Relaxed structures: CdTe/Zn0.25Mg0.75Te on CdTe(110)

Each layer is strained to the substrate's lattice, and an alloy is one quasirandom cell.

Bulk Zn0.25Mg0.75Te, strained in its (110) plane (12 Mg, 16 Te and 4 Zn atoms), relaxed in r2SCAN+rVV10:
32
Lattice="9.232 0 0 0 13.056 0 0 0 8.8075" pbc="T T T"
Mg 0.011 6.476 1.141
Mg 4.601 6.481 1.135
Te 7.021 11.556 1.124
Zn 0.025 0.026 1.16
Te 2.305 4.841 1.165
Te 6.923 4.866 1.171
Te 2.226 11.484 1.183
Mg 4.614 13.052 1.158
Te 0.005 1.733 3.239
Te 4.617 1.805 3.298
Zn 2.292 3.24 3.296
Zn 6.943 3.236 3.283
Te 0.08 8.259 3.298
Te 4.517 8.283 3.284
Zn 2.279 9.823 3.29
Mg 6.929 9.792 3.286
Te 6.934 4.84 5.425
Mg 4.607 6.475 5.445
Te 2.307 11.407 5.435
Mg 4.61 13.051 5.439
Te 2.299 4.818 5.451
Mg 0.009 6.472 5.452
Te 6.92 11.467 5.501
Mg 0.004 13.045 5.453
Te 4.615 1.616 7.704
Mg 2.298 3.167 7.732
Mg 6.929 3.2 7.718
Te 9.23 8.145 7.704
Te 4.625 8.163 7.704
Mg 2.302 9.78 7.73
Mg 6.939 9.796 7.74
Te 0.001 1.557 7.776

A superlattice of the two layers (32 Cd, 24 Mg, 64 Te and 8 Zn atoms), relaxed in r2SCAN:
128
Lattice="9.232 0 0 0 13.056 0 0 0 36.079" pbc="T T T"
Te 2.305 4.87 1.135
Te 6.923 4.862 1.125
Cd 4.616 6.513 1.148
Te 2.306 11.382 1.122
Cd 9.231 13.036 1.148
Cd 9.229 6.514 1.155
Te 6.923 11.385 1.153
Cd 4.614 13.032 1.163
Te 0 1.607 3.465
Te 4.614 1.611 3.47
Cd 2.306 3.25 3.458
Cd 6.924 3.247 3.454
Te 0 8.136 3.471
Te 4.614 8.135 3.467
Cd 2.307 9.775 3.458
Cd 6.923 9.771 3.476
Te 2.307 4.872 5.777
Te 6.924 4.872 5.773
Cd -0.001 6.507 5.782
Cd 4.615 6.507 5.782
Te 2.307 11.402 5.774
Te 6.923 11.405 5.782
Cd 0 13.04 5.784
Cd 4.614 13.038 5.782
Te 0 1.61 8.101
Te 4.615 1.614 8.091
Cd 2.307 3.247 8.092
Cd 6.924 3.247 8.092
Te 0 8.141 8.091
Te 4.615 8.14 8.094
Cd 2.308 9.777 8.092
Cd 6.924 9.775 8.093
Te 2.307 4.875 10.406
Te 6.925 4.874 10.409
Cd 0 6.51 10.402
Cd 4.616 6.509 10.408
Te 2.308 11.404 10.409
Te 6.924 11.407 10.403
Cd 0.001 13.044 10.422
Cd 4.615 13.041 10.401
Te 0.002 1.614 12.743
Te 4.616 1.62 12.708
Cd 2.307 3.254 12.726
Cd 6.926 3.253 12.73
Te 0.001 8.136 12.714
Te 4.617 8.13 12.727
Cd 2.31 9.769 12.721
Cd 6.924 9.768 12.707
Te 2.308 4.877 15.046
Cd -0.001 6.517 15.03
Te 2.31 11.398 15.035
Te 6.926 11.401 15.011
Cd 4.618 13.036 15.009
Te 6.929 4.867 15.058
Cd 4.621 6.521 15.056
Cd 0.003 13.037 15.059
Te 4.617 1.602 17.32
Cd 2.293 3.218 17.341
Te 0.011 1.537 17.426
Cd 6.947 3.218 17.368
Te 0 8.133 17.353
Te 4.62 8.165 17.371
Cd 2.293 9.809 17.38
Cd 6.943 9.815 17.352
Zn 0.023 0.035 19.625
Mg 4.611 0.019 19.6
Te 2.309 4.877 19.644
Mg 0.019 6.492 19.603
Mg 4.598 6.5 19.609
Te 7.014 11.59 19.582
Te 6.926 4.909 19.66
Te 2.229 11.521 19.665
Te 0.003 1.747 21.699
Te 4.618 1.815 21.746
Zn 2.294 3.248 21.747
Zn 6.942 3.256 21.748
Te 0.079 8.279 21.75
Te 4.526 8.309 21.74
Zn 2.282 9.838 21.745
Mg 6.935 9.81 21.731
Mg 4.603 0.014 23.897
Te 2.302 4.847 23.895
Te 6.932 4.871 23.889
Mg 0.016 6.495 23.906
Mg 4.6 6.505 23.9
Te 2.309 11.421 23.895
Te 6.918 11.485 23.949
Mg 0.01 13.05 23.908
Te 0.01 1.578 26.214
Te 4.613 1.643 26.153
Mg 2.298 3.204 26.167
Mg 6.939 3.214 26.166
Te 4.622 8.184 26.156
Te 9.228 8.159 26.155
Mg 2.292 9.787 26.178
Mg 6.941 9.808 26.182
Zn 0.022 0.035 28.401
Mg 4.61 0.012 28.408
Te 2.307 4.865 28.412
Te 6.924 4.89 28.416
Mg 0.016 6.497 28.399
Mg 4.598 6.505 28.393
Te 2.229 11.496 28.426
Te 7.013 11.563 28.375
Te 0.001 1.74 30.479
Zn 2.29 3.245 30.535
Zn 6.941 3.251 30.528
Te 4.526 8.309 30.532
Zn 2.28 9.84 30.537
Te 4.616 1.807 30.558
Te 0.077 8.277 30.555
Mg 6.934 9.815 30.551
Mg 0.008 0.001 32.691
Mg 4.6 0.016 32.717
Te 2.301 4.847 32.673
Te 6.927 4.88 32.653
Mg 0.017 6.486 32.704
Mg 4.595 6.491 32.674
Te 2.307 11.428 32.682
Te 6.917 11.49 32.773
Te 9.231 1.662 34.934
Mg 6.921 3.244 34.934
Te 4.617 8.163 34.918
Te 9.228 8.173 34.932
Mg 2.309 9.755 34.934
Te 4.611 1.664 34.963
Mg 2.305 3.235 34.96
Mg 6.92 9.763 34.97
